Relaxed structures from a DFT study of interstitial F in amorphous In-Ga-Zn oxide (In:Ga:Zn = 5:1:3)

They can include metastable forms and reference structures, such as a clean host or a free molecule. Learned potentials proposed many of the starting structures, and made any amorphous part.

A periodic cell (FGa8In40O96Zn24, charge -1), relaxed in r2SCAN:
169
Lattice="12.9606 0 0 0 12.9606 0 0 0 12.9606" pbc="T T T"
O 10.508 2.192 0.092
In 12.871 9.237 0.109
In 2.301 6.91 0.317
O 2.087 4.743 0.428
Zn 7.935 11.743 0.41
In 11.491 0.262 0.488
In 6.57 4.017 0.469
O 4.476 10.35 0.598
Zn 11.231 3.895 0.745
O 0.45 0.947 0.84
O 6.669 7.657 0.812
O 8.832 9.946 0.836
Ga 3.643 3.5 0.917
O 4.748 5.045 0.874
Zn 1.114 11.833 1.043
O 10.523 5.737 1.061
O 6.393 12.729 1.217
O 9.751 12.355 1.286
O 5.32 2.463 1.365
O 0.61 6.764 1.604
O 11.453 8.947 1.634
Zn 3.014 9.539 1.676
O 1.16 9.963 1.874
Ga 10.334 10.515 1.906
O 2.671 12.674 1.873
O 3.492 7.545 2.014
Zn 11.656 7.013 2.058
O 12.441 3.624 2.197
Zn 5.278 11.345 2.239
Zn 1.641 1.423 2.32
In 1.102 4.792 2.282
O 7.284 4.898 2.279
In 5.411 6.417 2.289
In 7.772 8.805 2.388
O 2.707 3.141 2.519
Zn 9.185 5.501 2.471
Zn 9.472 0.647 2.716
O 11.847 11.339 2.69
In 6.059 1.188 2.85
O 11.248 1.295 3.129
O 8.034 1.76 3.322
O 8.802 7.151 3.416
O 9.409 9.879 3.415
O 3.798 10.277 3.361
O 6.705 10.458 3.374
In 12.801 9.488 3.49
Ga 11.581 2.993 3.688
O 6.178 7.774 3.666
Zn 7.41 3.631 3.752
O 10.092 4.143 3.824
O 4.935 12.753 3.809
In 2.635 7.217 3.899
In 2.725 12.083 3.885
O 1.116 0.711 4.03
O 11.703 7.486 3.956
O 1.521 5.478 4.148
O 4.355 5.665 4.095
In 3.913 3.64 4.295
In 11.883 12.559 4.331
O 5.744 2.681 4.41
F 0.859 11.139 4.439
O 9.673 12.564 4.508
In 5.205 9.426 4.647
O 1.134 8.313 4.828
In 10.029 8.373 4.838
In 8.284 11.024 4.835
Zn 8.63 1.063 5.208
O 12.617 3.027 5.225
In 7.473 6.852 5.153
O 11.504 9.889 5.338
O 7.547 4.73 5.375
O 2.383 3.014 5.504
O 3.791 8.084 5.487
O 8.006 8.978 5.503
Ga 0.818 1.59 5.608
Zn 12.617 7.166 5.655
In 9.697 4.582 5.791
O 3.193 12.305 5.875
In 5.231 12.602 5.917
O 7.343 12.675 5.901
In 1.059 4.586 5.979
O 12.415 0.296 6.194
O 9.447 6.708 6.22
In 4.428 6.165 6.324
O 8.688 2.523 6.359
O 12.171 5.471 6.461
O 5.53 10.491 6.46
O 4.65 4.108 6.614
In 6.527 3.134 6.685
O 2.353 6.226 6.841
O 6.216 7.045 6.811
In 2.082 8.568 6.803
Ga 12.415 9.989 6.932
O 1.207 10.476 6.984
O 5.185 1.4 7.121
O 1.754 1.381 7.225
Zn 3.486 2.505 7.163
Zn 7.229 9.536 7.175
O 12.88 8.204 7.393
O 8.761 10.739 7.357
In 1.948 12.25 7.574
O 9.96 4.41 7.83
Zn 8.043 12.475 7.799
Zn 11.632 12.946 7.937
O 1.113 4.104 8.225
O 11.508 10.98 8.181
In 9.328 2.446 8.44
In 12.004 4.594 8.396
In 9.566 6.527 8.383
O 3.262 8.827 8.479
O 9.708 0.371 8.567
In 4.754 10.297 8.619
O 7.189 2.843 8.703
O 10.354 8.412 8.694
Ga 9.91 10.174 8.662
O 3.635 12.041 8.779
O 11.82 2.552 8.932
In 2.365 5.724 8.896
In 6.282 7.134 8.935
O 6.498 9.17 8.877
O 6.495 12.239 8.94
In 1.071 2.056 9.082
O 4.456 6.138 9.103
O 0.447 12.934 9.056
In 4.934 0.685 9.165
O 3.402 2.166 9.246
O 7.853 5.827 9.268
In 12.347 8.097 9.579
O 11.252 6.083 9.667
O 1.239 7.111 9.876
O 0.537 9.861 10.153
In 7.459 4.013 10.437
O 9.627 10.653 10.399
O 9.409 2.901 10.517
In 2.379 8.798 10.461
Zn 9.814 12.566 10.48
Zn 3.844 3.174 10.812
O 2.747 4.833 10.768
O 4.181 9.986 10.771
In 0.112 11.781 10.779
Zn 6.896 11.847 10.775
Ga 4.522 5.89 10.99
O 0.74 2.472 11.107
In 11.489 2.519 11.053
O 6.189 7.181 11.112
O 11.476 0.337 11.228
O 5.445 4.304 11.183
O 5.169 0.067 11.282
Zn 1.081 4.334 11.735
O 11.997 7.949 11.697
O 8.335 12.86 11.718
O 9.136 7.616 11.777
Zn 8.87 9.544 11.793
O 12.033 4.488 11.938
In 10.809 6.301 11.869
O 3.789 7.313 11.876
O 6.983 10.296 11.898
O 1.911 12.351 11.873
In 3.798 11.63 12.006
Zn 8.822 1.74 12.122
O 7.072 2.448 12.166
In 5.409 8.903 12.198
O 8.008 5.066 12.285
Ga 7.59 6.837 12.28
Zn 1.731 1.292 12.351
O 3.382 2.297 12.496
O 1.878 8.847 12.546
Zn 5.728 1.145 12.796
O 12.462 11.306 12.8

A periodic cell (FGa8In40O96Zn24, charge -1), relaxed in HSE06:
169
Lattice="12.9606 0 0 0 12.9606 0 0 0 12.9606" pbc="T T T"
O 10.528 2.188 0.065
In 12.864 9.239 0.092
In 2.306 6.918 0.341
In 11.486 0.251 0.415
O 2.088 4.764 0.433
Zn 7.961 11.751 0.416
In 6.558 4.015 0.467
O 4.463 10.347 0.586
Zn 11.253 3.892 0.743
O 0.429 0.921 0.841
O 6.674 7.656 0.825
O 8.833 9.962 0.848
Ga 3.639 3.496 0.916
O 4.753 5.029 0.911
O 10.528 5.735 1.062
Zn 1.088 11.825 1.073
O 6.41 12.724 1.227
O 5.316 2.445 1.336
O 9.79 12.365 1.291
O 0.619 6.751 1.621
O 11.459 8.961 1.616
Zn 3.018 9.547 1.702
O 1.152 9.944 1.862
Ga 10.343 10.516 1.917
O 2.649 12.669 1.897
O 3.488 7.546 2.039
Zn 11.666 7.026 2.051
O 12.442 3.634 2.218
Zn 5.286 11.344 2.239
Zn 1.619 1.412 2.328
In 1.104 4.79 2.279
O 7.289 4.889 2.265
In 5.412 6.424 2.293
In 7.777 8.801 2.386
O 2.699 3.136 2.51
Zn 9.185 5.504 2.478
Zn 9.484 0.668 2.716
O 11.847 11.324 2.731
In 6.039 1.195 2.837
O 11.227 1.333 3.201
O 8.007 1.758 3.317
O 8.79 7.158 3.422
O 9.408 9.87 3.411
O 3.811 10.295 3.366
O 6.707 10.434 3.367
In 12.806 9.49 3.496
Ga 11.591 3.027 3.724
Zn 7.348 3.637 3.746
O 6.176 7.768 3.674
O 4.953 12.754 3.812
O 10.106 4.169 3.854
In 2.638 7.199 3.911
In 2.735 12.095 3.896
O 1.114 0.715 4.046
O 11.698 7.503 3.953
O 1.567 5.445 4.14
O 4.366 5.658 4.1
In 3.883 3.65 4.277
In 11.863 12.583 4.33
O 5.697 2.687 4.376
F 0.89 11.125 4.425
O 9.651 12.559 4.496
In 5.197 9.419 4.639
O 1.141 8.3 4.82
In 10.026 8.373 4.831
In 8.274 11.018 4.805
Zn 8.582 1.057 5.187
O 12.644 3.047 5.243
In 7.472 6.871 5.162
O 7.512 4.742 5.366
O 11.512 9.854 5.351
O 2.403 3.02 5.522
O 3.788 8.082 5.48
O 8.021 8.988 5.508
Ga 0.811 1.593 5.617
Zn 12.611 7.183 5.66
In 9.619 4.57 5.791
O 3.203 12.331 5.872
In 5.236 12.599 5.914
O 7.34 12.639 5.898
In 1.091 4.593 5.989
O 12.399 0.304 6.184
O 9.441 6.699 6.222
In 4.439 6.158 6.304
O 8.635 2.517 6.359
O 5.509 10.486 6.444
O 12.239 5.494 6.484
O 4.666 4.114 6.639
In 6.512 3.141 6.71
O 2.384 6.221 6.842
O 6.212 7.031 6.811
In 2.075 8.571 6.79
Ga 12.423 9.992 6.937
O 1.214 10.486 6.975
O 5.202 1.39 7.124
O 1.747 1.379 7.227
Zn 3.498 2.498 7.166
Zn 7.216 9.57 7.173
O 12.897 8.219 7.401
O 8.759 10.726 7.399
In 1.957 12.254 7.563
O 9.981 4.397 7.799
Zn 8.052 12.469 7.8
Zn 11.634 12.941 7.934
O 1.133 4.106 8.237
O 11.505 10.979 8.176
In 9.31 2.462 8.436
In 12.022 4.593 8.374
In 9.587 6.517 8.377
O 3.22 8.828 8.475
O 9.709 0.399 8.558
In 4.718 10.259 8.606
O 7.204 2.897 8.706
O 10.37 8.398 8.706
Ga 9.923 10.157 8.677
O 3.645 12.017 8.752
O 11.843 2.572 8.935
In 2.376 5.733 8.892
In 6.285 7.128 8.934
O 6.453 9.159 8.856
O 6.514 12.274 8.957
In 1.071 2.058 9.077
O 4.455 6.169 9.126
O 0.465 12.931 9.052
In 4.923 0.654 9.163
O 3.419 2.141 9.251
O 7.871 5.851 9.265
In 12.352 8.081 9.577
O 11.259 6.064 9.654
O 1.244 7.111 9.863
O 0.523 9.857 10.156
In 7.457 4.039 10.441
O 9.627 10.647 10.405
O 9.416 2.916 10.502
In 2.353 8.797 10.458
Zn 9.811 12.561 10.463
Zn 3.839 3.181 10.808
O 2.752 4.845 10.758
O 4.154 9.969 10.768
In 0.134 11.779 10.767
Zn 6.9 11.836 10.781
In 11.493 2.533 11.035
Ga 4.517 5.897 10.998
O 0.734 2.467 11.097
O 6.198 7.197 11.112
O 11.484 0.336 11.194
O 5.444 4.315 11.184
O 5.154 0.05 11.29
Zn 1.097 4.322 11.737
O 11.998 7.94 11.688
O 8.345 12.863 11.722
O 9.145 7.601 11.807
Zn 8.868 9.533 11.801
O 12.031 4.49 11.934
In 10.821 6.301 11.87
O 3.814 7.301 11.927
O 6.976 10.276 11.893
O 1.92 12.344 11.859
In 3.792 11.613 11.995
Zn 8.829 1.756 12.094
O 7.082 2.461 12.167
In 5.4 8.902 12.188
Zn 1.716 1.278 12.349
O 7.977 5.07 12.282
Ga 7.585 6.842 12.285
O 3.339 2.325 12.491
O 1.851 8.81 12.527
Zn 5.776 1.122 12.787
O 12.467 11.301 12.779

A periodic cell (Ga8In40O96Zn24), relaxed in r2SCAN:
168
Lattice="12.9606 0 0 0 12.9606 0 0 0 12.9606" pbc="T T T"
O 10.502 2.192 0.08
In 12.873 9.246 0.117
In 2.306 6.905 0.323
In 6.542 4.026 0.445
O 2.067 4.746 0.427
Zn 7.963 11.727 0.409
In 11.501 0.286 0.471
O 4.492 10.354 0.6
Zn 11.22 3.901 0.727
O 6.676 7.66 0.801
O 8.868 9.941 0.842
O 0.458 0.94 0.871
Ga 3.621 3.49 0.916
O 4.72 5.043 0.874
O 10.518 5.745 1.054
Zn 1.14 11.858 1.057
O 6.425 12.733 1.213
O 5.306 2.462 1.347
O 9.808 12.335 1.311
O 0.623 6.787 1.634
O 11.487 8.958 1.659
Zn 3.02 9.532 1.666
Ga 10.36 10.526 1.938
O 2.724 12.724 1.859
O 3.501 7.55 2.007
O 1.204 10.061 2.004
Zn 11.656 6.99 2.064
O 12.425 3.63 2.184
Zn 5.34 11.32 2.207
In 1.091 4.789 2.284
O 7.264 4.912 2.26
In 5.416 6.414 2.281
Zn 1.618 1.395 2.378
In 7.793 8.79 2.376
O 2.677 3.117 2.52
Zn 9.173 5.495 2.462
Zn 9.428 0.691 2.661
In 6.043 1.198 2.831
O 11.902 11.309 2.814
O 11.212 1.311 3.115
O 8.011 1.792 3.3
O 8.805 7.145 3.416
O 9.421 9.873 3.425
O 3.82 10.269 3.357
O 6.719 10.435 3.359
In 12.769 9.431 3.485
Ga 11.561 3.008 3.675
Zn 7.358 3.654 3.736
O 6.182 7.767 3.661
O 10.083 4.155 3.825
In 2.862 12.105 3.841
O 4.991 12.729 3.819
In 2.641 7.204 3.886
O 11.702 7.465 3.97
O 1.082 0.484 4.057
O 4.35 5.668 4.09
O 1.525 5.467 4.152
In 3.898 3.648 4.291
O 5.722 2.676 4.4
In 11.725 12.603 4.369
O 9.584 12.584 4.455
In 5.218 9.411 4.649
O 1.14 8.344 4.783
In 10.024 8.357 4.844
In 8.258 11.011 4.828
Zn 8.553 1.083 5.18
O 12.652 2.978 5.171
In 7.461 6.851 5.154
O 11.513 9.901 5.308
O 7.514 4.73 5.371
O 2.373 2.94 5.464
O 3.782 8.087 5.478
O 8.008 8.972 5.509
Ga 0.812 1.516 5.587
Zn 12.647 7.15 5.663
In 9.654 4.567 5.79
O 3.208 12.279 5.852
In 5.246 12.587 5.945
O 7.346 12.662 5.924
In 1.07 4.538 5.97
O 12.352 0.3 6.199
O 9.439 6.697 6.221
In 4.409 6.167 6.334
O 8.662 2.525 6.354
O 12.2 5.457 6.456
O 5.545 10.477 6.459
O 4.611 4.1 6.599
O 1.163 10.575 6.625
In 6.499 3.14 6.687
O 2.333 6.231 6.825
O 6.202 7.045 6.808
In 2.084 8.625 6.758
Ga 12.405 10.007 6.908
O 5.179 1.396 7.12
Zn 3.466 2.472 7.144
O 1.74 1.333 7.208
Zn 7.244 9.531 7.189
O 12.93 8.251 7.382
O 8.779 10.727 7.37
In 1.949 12.204 7.565
O 9.965 4.397 7.823
Zn 8.051 12.459 7.814
Zn 11.632 -0.001 7.975
O 1.124 4.078 8.209
O 11.531 10.98 8.18
In 9.307 2.439 8.432
In 12.009 4.569 8.38
In 9.583 6.52 8.382
O 3.184 8.947 8.459
O 9.703 0.367 8.582
In 4.771 10.308 8.628
O 7.171 2.844 8.7
O 10.392 8.406 8.669
Ga 9.934 10.167 8.67
O 3.638 12.047 8.757
O 11.831 2.523 8.917
In 2.341 5.73 8.879
In 6.29 7.128 8.932
O 6.498 9.165 8.885
O 6.488 12.228 8.944
In 1.084 2.032 9.077
O 4.428 6.191 9.086
O 0.465 12.902 9.054
In 4.934 0.691 9.168
O 3.39 2.159 9.236
O 7.863 5.828 9.262
In 12.365 8.101 9.577
O 11.278 6.078 9.651
O 1.251 7.125 9.892
O 0.556 9.87 10.153
In 7.452 4.017 10.43
O 9.669 10.642 10.41
O 9.407 2.901 10.504
In 2.39 8.803 10.487
Zn 9.82 12.559 10.488
Zn 3.835 3.183 10.797
O 2.737 4.84 10.751
O 4.188 9.99 10.776
In 0.121 11.78 10.8
Zn 6.899 11.852 10.784
In 11.487 2.521 11.034
Ga 4.5 5.905 10.97
O 0.733 2.462 11.103
O 6.177 7.179 11.111
O 11.492 0.332 11.225
O 5.432 4.323 11.164
O 5.171 0.064 11.28
Zn 1.079 4.328 11.725
O 12.009 7.956 11.702
O 8.349 12.857 11.731
O 9.14 7.609 11.757
Zn 8.893 9.539 11.798
O 12.028 4.488 11.926
In 10.818 6.304 11.853
O 3.761 7.334 11.853
O 7.006 10.298 11.905
O 1.91 12.35 11.904
In 3.802 11.635 12.016
Zn 8.813 1.751 12.105
O 7.061 2.454 12.146
In 5.427 8.909 12.196
O 8 5.062 12.278
Ga 7.592 6.833 12.265
Zn 1.726 1.301 12.367
O 3.371 2.309 12.48
O 1.89 8.887 12.618
Zn 5.735 1.143 12.789
O 12.471 11.308 12.836
